Relaxed point defects in SrCaGa4O8 (P21/c)

Each is one defect in a periodic cell, named by the atoms that it adds and removes. Nearby atoms may have rearranged, and its site needn't be the most stable one. Unless it was free, the lattice is the bulk crystal's, which may come from another functional.

Ga in place of one O atom (Ca8Ga33O63Sr8, charge +3), loosely relaxed in r2SCAN:
112
Lattice="8.1509 -8.8885 0.4949 -8.1509 -8.8885 -0.4949 7.8795 0 -10.1745" pbc="T T T"
O 5.779 -5.273 -9.855
O 5.589 -14.036 -9.823
O 3.853 -10.173 -9.805
O 6.153 -8.241 -9.807
O 6.476 -2.33 -9.67
O 12.017 -9.661 -9.553
O 6.638 -11.154 -9.51
O 14.666 -8.226 -9.401
Ga 2.121 -9.728 -9.335
Ga 5.5 -9.807 -9.035
Ga 10.19 -9.591 -8.947
Ga 6.494 -12.82 -8.774
Ca 7.81 -6.89 -8.814
Ga 6.439 -3.936 -8.777
Ga 9.79 -12.795 -8.686
Ga 13.738 -9.705 -8.703
Sr 4.119 -6.849 -8.745
Ga 9.731 -3.897 -8.676
Ca 8.034 -15.837 -8.62
O 8.148 -13.56 -8.407
O 1.904 -8.113 -8.431
O 1.558 -11.136 -8.302
O 8.088 -4.606 -8.263
O 2.74 -13.793 -8.17
Sr 12.319 -6.815 -8.147
O 2.749 -4.913 -8.125
O 10.004 -8.053 -7.955
O 9.862 -11.089 -7.929
O 4.904 -9.314 -7.342
O 6.254 -15.585 -7.159
O 6.17 -6.667 -7.161
O -0.371 -9.218 -7.13
O 5.726 -3.624 -7.084
O 5.844 -12.552 -7.037
O 13.164 -9.264 -6.983
Ga -1.963 -8.368 -6.819
Ca -0.196 -11.515 -6.68
Sr 3.614 -11.316 -6.72
O 7.677 -9.174 -6.71
Ga 1.24 -8.414 -6.702
Sr 3.592 -2.289 -6.681
Ga 2.209 -14.305 -6.469
Ga 2.202 -5.393 -6.426
Ga 9.283 -8.392 -6.262
Ga 6.085 -8.335 -6.324
Ga 5.62 -14.17 -6.159
Ga 5.55 -5.241 -6.179
Ca 7.984 -11.393 -6.128
O 1 -6.726 -6.011
O 3.885 -14.77 -5.828
O 1.522 -12.768 -5.663
O 3.852 -5.835 -5.737
O 1.534 -3.82 -5.676
O 2.113 -9.613 -5.625
O 9.171 -6.732 -5.505
O 9.985 -9.643 -5.096
O -2.09 -8.069 -4.994
O -1.21 -10.987 -4.574
O 6.321 -13.896 -4.478
O 5.926 -8.057 -4.506
O 6.345 -4.929 -4.534
O 3.966 -11.872 -4.287
O 4.007 -2.916 -4.322
O 6.816 -10.99 -4.074
Ga 2.26 -12.559 -3.986
Ca -0.151 -6.233 -4.035
Ga 2.298 -3.601 -4.007
Ga 1.894 -9.566 -3.847
Ga -1.385 -9.307 -3.847
Ga 5.652 -12.363 -3.685
Ga 5.684 -3.4 -3.705
Ca 8.031 -6.169 -3.636
Sr 4.277 -15.415 -3.432
Ga 6.553 -9.332 -3.366
Sr 4.324 -6.438 -3.43
Ga 9.824 -9.449 -3.283
O -5.24 -8.5 -3.319
O 0.345 -8.612 -3.18
O 2.011 -14.175 -3.097
O 2.121 -5.239 -3.121
O 1.621 -11.162 -2.958
O 1.626 -2.23 -2.975
O 2.982 -8.564 -2.655
O 8.206 -8.621 -2.644
O -1.813 -6.717 -2.372
O -2.212 -9.638 -2.217
O 5.121 -12.934 -2.001
O -0.269 -4.334 -1.985
O 5.109 -4.018 -2.038
Sr -4.421 -10.97 -1.926
O 6.471 -6.575 -1.866
O -0.29 -13.086 -1.727
O 5.884 -9.335 -1.611
Ga 1.49 -8.165 -1.563
Ga -5.799 -8.012 -1.625
Ga -1.883 -5.073 -1.491
Ga -1.931 -13.865 -1.429
Ga 1.288 -13.937 -1.388
Sr 3.651 -11.143 -1.395
Ca -0.228 -10.875 -1.38
Ga 1.365 -5.007 -1.436
Ga -2.499 -8.045 -1.294
Ca 0.099 -2.195 -1.252
Ga 7.361 -7.92 -0.976
O -4.218 -7.347 -1
O 0.873 -15.74 -0.875
O -6.535 -9.528 -0.846
Ga 4.48 -8.141 -0.824
O 1.1 -6.656 -0.676
O 1.434 -9.593 -0.402
O 2.297 -12.868 -0.304
O 2.015 -3.68 -0.333

Ga in place of one O atom (Ca8Ga33O63Sr8, charge +5), loosely relaxed in r2SCAN:
112
Lattice="8.1509 -8.8885 0.4949 -8.1509 -8.8885 -0.4949 7.8795 0 -10.1745" pbc="T T T"
O 5.297 -13.756 -9.898
O 6.109 -8.306 -9.85
O 5.481 -5.195 -9.861
Ga 3.791 -12.7 -9.821
O 6.669 -11.201 -9.632
O 3.842 -10.829 -9.645
O 6.515 -2.337 -9.565
Ga 2.075 -9.884 -9.399
O 11.994 -9.632 -9.39
O 14.604 -8.189 -9.336
Ga 5.538 -9.895 -9.093
O 8.195 -13.726 -8.898
Ga 10.191 -9.661 -8.913
Ga 9.856 -12.855 -8.805
Ga 6.653 -12.816 -8.807
Ca 7.819 -7.114 -8.77
Ga 6.301 -3.982 -8.766
Ca 8.14 -15.983 -8.674
Ga 13.721 -9.727 -8.688
Sr 4.091 -6.891 -8.73
Ga 9.431 -3.938 -8.634
O 1.982 -8.302 -8.458
O 7.936 -4.824 -8.369
O 2.839 -13.612 -8.34
O 1.394 -11.202 -8.316
Sr 12.351 -7.099 -8.174
O 2.634 -5.036 -8.153
O 10.016 -8.073 -7.959
O 9.801 -11.193 -7.944
O 4.884 -9.343 -7.466
O 6.368 -15.582 -7.226
O 6.104 -6.683 -7.153
O 5.958 -12.561 -7.12
O -0.328 -9.255 -7.091
O 5.729 -3.656 -7.019
O 13.199 -9.252 -6.922
O 7.665 -9.066 -6.837
Ga -1.888 -8.347 -6.837
Ga 1.292 -8.466 -6.716
Sr 3.602 -2.285 -6.67
Ca -0.268 -11.511 -6.601
Sr 3.64 -11.256 -6.639
Ga 2.298 -14.253 -6.525
Ga 6.023 -8.368 -6.365
Ga 2.18 -5.406 -6.412
Ga 9.266 -8.32 -6.276
Ga 5.706 -14.176 -6.236
O 3.963 -14.874 -6.093
Ca 8.107 -11.275 -6.14
Ga 5.519 -5.278 -6.123
O 1.005 -6.779 -6.046
O 1.596 -12.753 -5.704
O 3.81 -5.806 -5.675
O 1.528 -3.826 -5.679
O 2.174 -9.609 -5.6
O 9.207 -6.632 -5.577
O 9.926 -9.648 -5.178
O -2.011 -8.044 -5.002
O 5.729 -8.213 -4.566
O 6.311 -13.955 -4.509
O -1.233 -11.037 -4.525
O 4.044 -12.093 -4.395
O 6.275 -4.971 -4.442
O 6.861 -10.981 -4.238
O 3.939 -2.843 -4.232
Ca -0.203 -6.369 -4.106
Ga 2.313 -12.578 -3.969
Ga 2.229 -3.605 -3.99
Ga -1.369 -9.332 -3.87
Ga 1.905 -9.541 -3.832
Ga 5.746 -12.358 -3.744
Ga 5.608 -3.42 -3.677
Sr 4.24 -15.468 -3.627
Ca 8.087 -6.13 -3.598
Ga 6.608 -9.352 -3.444
Ga 9.719 -9.419 -3.368
O -5.29 -8.521 -3.379
Sr 4.25 -6.615 -3.405
O 2.05 -14.21 -3.117
O 0.327 -8.643 -3.145
O 2.079 -5.231 -3.081
O 1.715 -11.162 -2.976
O 1.482 -2.202 -3.034
O 8.195 -8.418 -2.893
O 2.972 -8.572 -2.641
O -1.98 -6.589 -2.368
O -2.223 -9.595 -2.258
Sr -4.47 -10.712 -2.231
O 5.483 -12.548 -1.942
O 5.096 -3.824 -1.902
O -0.245 -13.156 -1.806
O 6.248 -6.579 -1.812
Ga -5.915 -8.081 -1.681
O 6.212 -9.542 -1.631
Ga -1.903 -13.821 -1.534
Ca -0.178 -10.907 -1.5
Ga 1.549 -8.237 -1.503
O -0.155 -4.352 -1.472
Ga 1.349 -13.973 -1.371
Sr 3.835 -10.845 -1.36
Ga -1.899 -4.975 -1.429
Ca -0.222 -2.135 -1.412
Ga -2.518 -8.012 -1.335
Ga 1.479 -5.097 -1.347
Ga 7.081 -7.979 -0.981
O 0.823 -15.792 -0.936
O -6.528 -9.692 -0.909
O -4.306 -7.845 -0.831
O 1.333 -6.735 -0.546
O 2.461 -12.893 -0.4
O 1.408 -9.655 -0.36
O 2.474 -3.932 -0.163

Ga in place of one O atom (Ca8Ga33O63Sr8, charge -1), loosely relaxed in r2SCAN:
112
Lattice="8.1509 -8.8885 0.4949 -8.1509 -8.8885 -0.4949 7.8795 0 -10.1745" pbc="T T T"
O 5.475 -5.018 -9.894
O 5.53 -13.935 -9.849
O 6.199 -8.237 -9.827
O 3.9 -10.325 -9.735
O 6.749 -11.097 -9.502
Ga 2.175 -9.743 -9.379
O 6.793 -2.222 -9.309
O 14.425 -8.211 -9.129
Ga 5.537 -9.805 -9.043
O 12.082 -10.495 -8.897
Ga 6.499 -12.784 -8.796
Ga 10.385 -9.681 -8.832
Ca 8.032 -7.101 -8.844
Sr 4.132 -6.788 -8.783
Ga 6.494 -3.957 -8.792
Ga 9.736 -3.948 -8.76
Ca 7.968 -15.888 -8.724
Ga 9.732 -12.745 -8.67
O 8.119 -4.807 -8.554
O 1.977 -8.133 -8.474
O 8.116 -13.585 -8.438
O 1.491 -11.166 -8.438
Ga 13.745 -9.78 -8.394
O 2.719 -13.736 -8.124
Sr 12.3 -6.804 -8.145
O 2.714 -4.884 -8.136
O 10.053 -8.12 -7.879
O 9.62 -11.088 -7.839
O 4.901 -9.296 -7.364
O -0.502 -9.004 -7.42
O 6.243 -15.451 -7.164
O 6.21 -6.678 -7.212
O 5.793 -12.491 -7.081
O 5.838 -3.679 -7.056
Sr 3.516 -11.309 -6.831
Ga 1.148 -8.425 -6.823
Ga -2.045 -8.208 -6.801
Sr 3.573 -2.377 -6.78
Ca -0.163 -11.319 -6.748
O 13.048 -9.223 -6.741
O 7.654 -9.122 -6.648
Ga 2.172 -14.302 -6.435
Ga 2.199 -5.396 -6.436
Ga 6.046 -8.307 -6.3
Ga 5.531 -14.087 -6.152
Ca 7.946 -11.38 -6.174
Ga 9.301 -8.409 -6.189
Ga 5.616 -5.286 -6.172
O 1.051 -6.773 -6.03
O 3.853 -14.9 -5.903
O 1.568 -9.94 -5.897
O 3.874 -5.832 -5.798
O 1.433 -12.781 -5.667
O 1.479 -3.839 -5.706
O 9.123 -6.721 -5.494
O 10.114 -9.686 -5.15
O -2.16 -8.007 -4.976
O -1.368 -10.973 -4.77
O 3.993 -12.301 -4.623
O 6.349 -13.924 -4.501
O 5.614 -8.058 -4.515
O 6.315 -5.007 -4.473
O 3.93 -3.043 -4.348
O 6.847 -11.045 -4.154
Ga 1.813 -9.471 -4.081
Ca -0.144 -6.4 -4.056
Ga 2.246 -12.512 -4.012
Ga 2.15 -3.532 -4.014
Ga -1.426 -9.343 -3.939
Ga 5.633 -12.352 -3.764
Ga 5.649 -3.408 -3.766
Ga 4.054 -9.155 -3.557
Sr 4.255 -15.318 -3.451
O 0.231 -8.677 -3.486
Ca 8.031 -6.277 -3.481
Ga 9.756 -9.377 -3.369
O -5.353 -8.364 -3.375
Sr 4.264 -6.123 -3.374
Ga 6.509 -9.43 -3.274
O 8.139 -8.524 -3.269
O 1.995 -14.118 -3.081
O 1.949 -5.167 -3.14
O 1.734 -11.087 -2.994
O 1.585 -2.13 -2.976
O -2.197 -9.638 -2.26
O -1.78 -6.636 -2.342
O 5.077 -12.926 -2.086
O 5.122 -3.974 -2.066
Sr -4.422 -10.923 -1.952
O 6.272 -6.616 -1.753
O -0.287 -13.012 -1.745
O -0.29 -4.219 -1.676
Ga -5.817 -7.902 -1.64
Ga -1.931 -4.987 -1.489
Ga -1.907 -13.82 -1.439
Ga 1.328 -13.822 -1.353
O 6.391 -9.718 -1.379
Ga 1.337 -5.034 -1.363
Ca 0.092 -10.706 -1.338
Ga -2.416 -8.04 -1.339
Ga 2.629 -8.007 -1.295
Sr 3.92 -11.053 -1.082
Ca 0.076 -2.008 -1.137
O -4.143 -7.444 -1.002
O -6.405 -9.494 -0.886
Ga 5.849 -8.078 -0.677
O 1.13 -15.508 -0.643
O 1.399 -6.686 -0.603
O 1.825 -9.532 -0.369
O 2.194 -3.709 -0.378
O 2.229 -12.635 -0.288
O 4.099 -7.892 -0.096

Ga in place of one O atom (Ca8Ga33O63Sr8, charge -3), loosely relaxed in r2SCAN:
112
Lattice="8.1509 -8.8885 0.4949 -8.1509 -8.8885 -0.4949 7.8795 0 -10.1745" pbc="T T T"
O 5.504 -5.007 -9.919
O 5.471 -13.915 -9.82
O 6.192 -8.24 -9.835
O 3.907 -10.319 -9.699
O 6.732 -11.099 -9.465
Ga 2.171 -9.749 -9.367
O 6.828 -2.2 -9.384
O 14.405 -8.204 -9.157
Ga 5.543 -9.791 -9.003
O 12.082 -10.504 -8.904
Ca 8.058 -7.137 -8.889
Ga 6.481 -12.791 -8.78
Ga 10.386 -9.696 -8.811
Sr 4.15 -6.769 -8.784
Ga 9.786 -3.958 -8.764
Ga 6.555 -3.937 -8.85
Ca 7.974 -15.924 -8.703
Ga 9.704 -12.763 -8.677
O 8.165 -4.818 -8.607
O 8.092 -13.606 -8.421
O 1.516 -11.185 -8.423
Ga 13.751 -9.792 -8.434
O 2.002 -8.149 -8.441
O 2.711 -4.884 -8.159
O 2.745 -13.759 -8.115
Sr 12.325 -6.81 -8.109
O 10.128 -8.117 -7.869
O 9.64 -11.114 -7.816
O -0.461 -8.996 -7.409
O 4.938 -9.253 -7.319
O 6.261 -6.624 -7.331
O 6.264 -15.461 -7.144
O 5.79 -12.493 -7.055
O 5.898 -3.637 -7.114
O 7.715 -9.119 -6.873
Sr 3.53 -11.272 -6.769
Ga 1.193 -8.433 -6.768
Ga -2.021 -8.231 -6.796
Sr 3.592 -2.402 -6.795
Ca -0.146 -11.329 -6.734
O 13.082 -9.25 -6.749
Ga 2.2 -14.332 -6.433
Ga 6.166 -8.241 -6.357
Ga 2.227 -5.399 -6.449
Ga 9.314 -8.436 -6.231
Ga 5.708 -5.258 -6.228
Ga 5.562 -14.095 -6.126
Ca 7.953 -11.34 -6.136
O 1.048 -6.75 -6.047
O 3.884 -14.918 -5.886
O 1.576 -9.965 -5.851
O 3.946 -5.791 -5.89
O 1.422 -12.818 -5.714
O 1.493 -3.847 -5.707
O 9.185 -6.778 -5.475
O 10.005 -9.739 -5.132
O -2.163 -7.977 -4.978
O -1.401 -10.91 -4.821
O 3.917 -12.354 -4.586
O 6.286 -7.752 -4.623
O 6.372 -13.864 -4.481
O 6.399 -4.92 -4.535
O 3.956 -3.043 -4.393
O 6.703 -10.913 -4.208
Ga 2.148 -12.595 -4.014
Ga 1.783 -9.592 -3.985
Ca -0.1 -6.401 -4.045
Ga 2.197 -3.558 -4.02
Ga -1.436 -9.316 -3.933
Ga 5.584 -12.29 -3.775
Ga 5.676 -3.379 -3.786
O 0.214 -8.664 -3.486
Ca 7.927 -6.475 -3.545
Sr 4.347 -6.097 -3.484
Sr 4.251 -15.298 -3.436
O -5.317 -8.41 -3.381
Ga 9.723 -9.409 -3.331
Ga 6.276 -9.267 -3.318
Ga 3.818 -8.921 -3.271
O 1.983 -5.187 -3.151
O 1.936 -14.207 -3.079
O 1.444 -11.254 -3.027
O 1.64 -2.178 -2.961
O 8.114 -8.686 -2.888
O -2.206 -9.629 -2.254
O -1.775 -6.621 -2.348
O 5.089 -12.924 -2.095
O 5.153 -3.932 -2.08
Sr -4.421 -10.922 -1.932
Ga -5.829 -7.925 -1.659
O 6.227 -6.605 -1.73
O -0.248 -4.169 -1.674
O -0.326 -13.01 -1.603
Ga -1.888 -4.957 -1.51
Ga 1.279 -13.864 -1.354
Ga -1.948 -13.821 -1.412
O 6.142 -9.758 -1.366
Ga 1.371 -5.028 -1.372
Ca 0.018 -10.709 -1.313
Ga -2.421 -8.024 -1.343
Ga 2.593 -8.049 -1.281
Ca -0.033 -1.858 -1.31
Sr 3.858 -11.1 -1.098
O -4.154 -7.45 -1.005
O -6.409 -9.52 -0.882
Ga 5.736 -8.078 -0.69
O 1.33 -6.717 -0.68
O 1.129 -15.544 -0.607
O 2.319 -3.79 -0.369
O 2.227 -12.704 -0.286
O 1.745 -9.55 -0.301
O 4.02 -7.829 -0.042

Ga in place of one O atom (Ca8Ga33O63Sr8, charge +2, atomic moments summing to 0.7 μB), relaxed in r2SCAN:
112
Lattice="8.1509 -8.8885 0.4949 -8.1509 -8.8885 -0.4949 7.8795 0 -10.1745" pbc="T T T"
O 5.724 -14.125 -9.875
O 5.516 -5.132 -9.91
O 6.182 -8.303 -9.777
O 3.797 -10.436 -9.595
O 6.681 -11.184 -9.533
O 6.67 -2.327 -9.503
Ga 2.076 -9.736 -9.293
O 14.319 -8.271 -9.341
O 11.997 -10.232 -9.156
Ga 5.486 -9.873 -9.064
Ca 7.925 -15.879 -8.874
Ga 6.578 -12.872 -8.833
Ga 10.245 -9.719 -8.799
Ca 7.957 -7.064 -8.786
Ga 6.425 -4.004 -8.788
Ga 9.823 -12.809 -8.653
Sr 4.106 -6.836 -8.729
Ga 9.631 -3.907 -8.737
Ga 13.698 -9.847 -8.554
O 8.197 -13.632 -8.397
Sr 12.256 -6.858 -8.398
O 8.059 -4.785 -8.416
O 1.396 -11.16 -8.33
O 1.897 -8.147 -8.349
O 2.712 -13.757 -8.227
O 2.814 -4.863 -8.06
O 10.056 -8.099 -7.909
O 9.671 -11.151 -7.806
O 4.99 -9.488 -7.297
O 6.212 -15.66 -7.211
O 5.865 -12.614 -7.124
Sr 3.589 -11.529 -7.084
O 6.194 -6.748 -7.15
O 5.793 -3.749 -7.042
O 13.273 -9.448 -6.819
O -0.311 -9.222 -6.834
Ga -1.963 -8.392 -6.77
Ca -0.295 -11.5 -6.689
Sr 3.614 -2.386 -6.715
Ga 1.284 -8.362 -6.585
Ga 2.192 -14.234 -6.495
O 7.792 -9.179 -6.547
Ga 6.157 -8.418 -6.384
Ga 2.234 -5.376 -6.372
Ga 5.643 -14.222 -6.227
Ca 7.964 -11.502 -6.244
Ga 9.402 -8.35 -6.158
Ga 5.571 -5.343 -6.119
O 1.019 -6.671 -5.945
O 3.868 -14.564 -5.813
O 1.58 -12.62 -5.728
O 3.865 -5.935 -5.691
O 1.525 -3.806 -5.651
O 9.16 -6.636 -5.528
O 2.383 -9.404 -5.434
O 10.383 -9.515 -5.15
O -2.446 -8.201 -5.016
O -1.289 -11.097 -4.613
O 5.554 -8.501 -4.58
O 6.308 -13.933 -4.527
O 4.062 -11.582 -4.479
Ga 4.004 -9.618 -4.443
O 6.319 -5.092 -4.438
O 3.983 -3.03 -4.31
O 6.909 -11.089 -4.219
Ga 2.257 -12.295 -4.045
Ga -1.514 -9.386 -3.971
Ca -0.13 -6.226 -3.969
Ga 2.229 -3.548 -3.967
Ga 5.697 -12.365 -3.765
O 0.083 -8.514 -3.663
Ga 5.654 -3.496 -3.685
Sr 4.252 -15.381 -3.481
Ga 6.822 -9.436 -3.454
Ca 8.181 -6.162 -3.457
Ga 9.953 -9.369 -3.382
Ga 1.77 -9.128 -3.45
O 8.332 -8.459 -3.353
O -5.26 -8.399 -3.27
Sr 4.277 -6.325 -3.254
O 2.13 -13.918 -3.142
O 2.045 -5.176 -3.067
O 1.616 -2.11 -2.99
O 1.69 -10.956 -2.927
O -1.882 -6.648 -2.353
O -2.153 -9.668 -2.214
O 5.034 -12.895 -2.132
O 5.103 -4.057 -1.99
Sr -4.415 -10.931 -1.879
O 6.444 -6.651 -1.885
O -0.345 -4.253 -1.907
O -0.225 -13.048 -1.823
O 6.137 -9.707 -1.745
Ga -5.802 -7.933 -1.571
Ga -1.819 -13.895 -1.485
Ga -1.988 -4.988 -1.518
Ga 1.429 -13.77 -1.395
Ga 1.282 -4.963 -1.374
Sr 3.79 -10.98 -1.251
Ca -0.083 -10.778 -1.33
Ga -2.415 -8.06 -1.308
Ga 2.252 -7.983 -1.234
Ca 0.043 -2.024 -1.234
Ga 5.829 -8.079 -0.896
O -6.524 -9.465 -0.795
O -4.151 -7.607 -0.84
O 4.025 -7.564 -0.786
O 1.186 -15.459 -0.715
O 1.236 -6.594 -0.555
O 1.997 -3.598 -0.358
O 2.29 -12.62 -0.266
O 1.637 -9.499 -0.309

Ga in place of one O atom (Ca8Ga33O63Sr8, charge +4, atomic moments summing to 0.7 μB), loosely relaxed in r2SCAN:
112
Lattice="8.1509 -8.8885 0.4949 -8.1509 -8.8885 -0.4949 7.8795 0 -10.1745" pbc="T T T"
O 5.408 -13.913 -9.898
O 5.495 -5.199 -9.87
Ga 3.868 -12.676 -9.776
O 6.1 -8.285 -9.844
O 3.823 -10.65 -9.712
O 6.692 -11.18 -9.577
O 6.517 -2.335 -9.58
Ga 2.053 -9.86 -9.397
O 11.99 -9.653 -9.399
O 14.586 -8.201 -9.345
Ga 5.513 -9.877 -9.097
Ga 10.192 -9.656 -8.916
O 8.192 -13.697 -8.766
Ga 6.609 -12.831 -8.799
Ga 9.844 -12.84 -8.784
Ca 7.823 -7.096 -8.783
Ga 6.314 -3.981 -8.781
Ca 8.106 -15.954 -8.691
Ga 13.708 -9.734 -8.681
Sr 4.081 -6.892 -8.743
Ga 9.462 -3.954 -8.642
O 1.937 -8.266 -8.465
O 7.94 -4.815 -8.379
O 2.776 -13.718 -8.3
O 1.397 -11.203 -8.321
Sr 12.345 -7.078 -8.157
O 2.671 -5.006 -8.148
O 10.004 -8.073 -7.962
O 9.806 -11.173 -7.933
O 4.878 -9.332 -7.45
O 6.345 -15.601 -7.204
O 6.115 -6.684 -7.173
O 5.974 -12.569 -7.07
O -0.343 -9.274 -7.079
O 5.729 -3.653 -7.038
O 13.189 -9.259 -6.919
O 7.66 -9.082 -6.815
Ga -1.899 -8.366 -6.821
Sr 3.641 -11.273 -6.662
Ga 1.271 -8.463 -6.72
Sr 3.591 -2.3 -6.684
Ca -0.249 -11.531 -6.597
Ga 2.285 -14.279 -6.503
Ga 6.024 -8.358 -6.366
Ga 2.181 -5.415 -6.423
Ga 9.264 -8.337 -6.273
Ga 5.71 -14.19 -6.2
Ca 8.075 -11.309 -6.172
Ga 5.525 -5.279 -6.146
O 3.963 -14.854 -6.015
O 1.004 -6.779 -6.029
O 1.595 -12.761 -5.683
O 3.819 -5.82 -5.691
O 1.516 -3.842 -5.686
O 2.17 -9.609 -5.615
O 9.206 -6.666 -5.542
O 9.943 -9.667 -5.187
O -2.014 -8.049 -4.991
O 5.74 -8.203 -4.564
O 6.315 -13.952 -4.475
O -1.229 -11.031 -4.534
O 6.315 -4.966 -4.491
O 4.031 -12.009 -4.362
O 3.947 -2.873 -4.264
O 6.869 -10.993 -4.235
Ca -0.178 -6.34 -4.072
Ga 2.311 -12.573 -3.962
Ga 2.236 -3.616 -4.005
Ga -1.376 -9.336 -3.861
Ga 1.916 -9.546 -3.844
Ga 5.734 -12.351 -3.732
Ga 5.629 -3.433 -3.703
Sr 4.253 -15.476 -3.574
Ca 8.084 -6.15 -3.59
Ga 6.621 -9.356 -3.46
Ga 9.737 -9.435 -3.38
O -5.278 -8.547 -3.383
Sr 4.251 -6.61 -3.41
O 0.335 -8.645 -3.151
O 2.064 -14.207 -3.11
O 2.088 -5.239 -3.09
O 1.694 -11.158 -2.974
O 1.497 -2.218 -3.04
O 8.212 -8.444 -2.915
O 2.968 -8.575 -2.644
O -1.93 -6.602 -2.371
Sr -4.474 -10.758 -2.205
O -2.224 -9.598 -2.241
O 5.117 -3.868 -1.96
O 5.426 -12.575 -1.938
O 6.269 -6.596 -1.859
O -0.237 -13.159 -1.815
Ga -5.911 -8.065 -1.693
O 6.21 -9.556 -1.648
O -0.16 -4.346 -1.555
Ga -1.897 -13.844 -1.528
Ca -0.172 -10.918 -1.466
Ga 1.52 -8.234 -1.528
Ga 1.357 -13.97 -1.375
Sr 3.821 -10.835 -1.375
Ga -1.895 -4.98 -1.441
Ca -0.194 -2.122 -1.411
Ga -2.524 -8.001 -1.331
Ga 1.483 -5.075 -1.347
Ga 7.044 -7.992 -0.981
O 0.836 -15.768 -0.926
O -6.536 -9.659 -0.917
O -4.304 -7.659 -0.904
O 1.288 -6.727 -0.58
O 2.422 -12.859 -0.388
O 1.414 -9.644 -0.366
O 2.448 -3.922 -0.169

Ga in place of one O atom (Ca8Ga33O63Sr8, charge -2, atomic moments summing to 0.4 μB), relaxed in r2SCAN:
112
Lattice="8.1509 -8.8885 0.4949 -8.1509 -8.8885 -0.4949 7.8795 0 -10.1745" pbc="T T T"
O 5.5 -5.004 -9.919
O 5.475 -13.912 -9.823
O 6.192 -8.238 -9.833
O 3.908 -10.31 -9.7
O 6.729 -11.096 -9.462
Ga 2.171 -9.749 -9.367
O 6.82 -2.204 -9.386
O 14.404 -8.215 -9.17
Ga 5.541 -9.787 -9.001
O 12.081 -10.518 -8.92
Ca 8.053 -7.128 -8.88
Ga 6.485 -12.79 -8.781
Ga 10.394 -9.695 -8.825
Sr 4.145 -6.767 -8.794
Ga 9.781 -3.958 -8.76
Ga 6.548 -3.938 -8.845
Ca 7.97 -15.928 -8.72
Ga 9.705 -12.763 -8.674
O 8.158 -4.812 -8.602
O 8.095 -13.61 -8.431
O 1.517 -11.183 -8.422
Ga 13.744 -9.797 -8.442
O 1.997 -8.146 -8.446
O 2.708 -4.885 -8.151
O 2.737 -13.761 -8.111
Sr 12.324 -6.805 -8.113
O 10.134 -8.123 -7.876
O 9.64 -11.11 -7.828
O -0.467 -9.01 -7.406
O 4.942 -9.258 -7.313
O 6.254 -6.624 -7.322
O 6.267 -15.472 -7.146
O 5.798 -12.499 -7.054
O 5.884 -3.646 -7.111
O 7.722 -9.112 -6.87
Sr 3.538 -11.286 -6.776
O 13.077 -9.255 -6.76
Ga 1.182 -8.434 -6.782
Ga -2.028 -8.242 -6.801
Sr 3.589 -2.404 -6.799
Ca -0.143 -11.332 -6.736
Ga 2.199 -14.331 -6.429
Ga 6.172 -8.242 -6.362
Ga 2.228 -5.402 -6.445
Ga 9.327 -8.437 -6.235
Ga 5.692 -5.261 -6.223
Ga 5.573 -14.104 -6.132
Ca 7.959 -11.334 -6.138
O 1.075 -6.767 -6.024
O 3.887 -14.899 -5.879
O 1.594 -9.951 -5.855
O 3.938 -5.811 -5.872
O 1.431 -12.813 -5.703
O 1.488 -3.855 -5.703
O 9.19 -6.783 -5.471
O 10.001 -9.745 -5.131
O -2.177 -7.987 -4.985
O -1.394 -10.911 -4.815
O 3.925 -12.309 -4.558
O 6.252 -7.764 -4.619
O 6.379 -13.877 -4.485
O 6.382 -4.927 -4.53
O 3.958 -3.073 -4.396
O 6.693 -10.918 -4.206
Ga 2.159 -12.589 -4.009
Ga 1.763 -9.594 -3.994
Ca -0.102 -6.394 -4.042
Ga 2.193 -3.558 -4.02
Ga -1.443 -9.313 -3.935
Ga 5.604 -12.316 -3.773
Ga 5.68 -3.375 -3.785
Ca 7.923 -6.475 -3.551
O 0.21 -8.658 -3.496
Sr 4.341 -6.082 -3.455
Sr 4.25 -15.308 -3.431
O -5.326 -8.405 -3.383
Ga 9.723 -9.409 -3.332
Ga 6.294 -9.272 -3.326
Ga 3.81 -8.903 -3.273
O 1.946 -14.193 -3.073
O 1.983 -5.185 -3.144
O 1.479 -11.233 -3.018
O 1.641 -2.178 -2.963
O 8.114 -8.684 -2.891
O -2.205 -9.627 -2.256
O -1.766 -6.621 -2.344
O 5.099 -12.925 -2.093
O 5.162 -3.935 -2.083
Sr -4.417 -10.925 -1.925
Ga -5.824 -7.926 -1.658
O 6.219 -6.606 -1.732
O -0.251 -4.157 -1.677
O -0.318 -13.011 -1.608
Ga -1.882 -4.959 -1.505
Ga 1.285 -13.864 -1.35
Ga -1.94 -13.822 -1.411
O 6.123 -9.762 -1.388
Ga 1.364 -5.011 -1.368
Ca 0.014 -10.712 -1.305
Ga -2.416 -8.024 -1.342
Ga 2.58 -8.018 -1.262
Ca -0.038 -1.848 -1.308
Sr 3.855 -11.11 -1.105
O -4.148 -7.445 -1.016
O -6.408 -9.517 -0.881
Ga 5.73 -8.083 -0.697
O 1.323 -6.7 -0.674
O 1.136 -15.544 -0.612
O 2.322 -3.789 -0.364
O 2.23 -12.702 -0.283
O 1.754 -9.539 -0.319
O 4.016 -7.843 -0.039
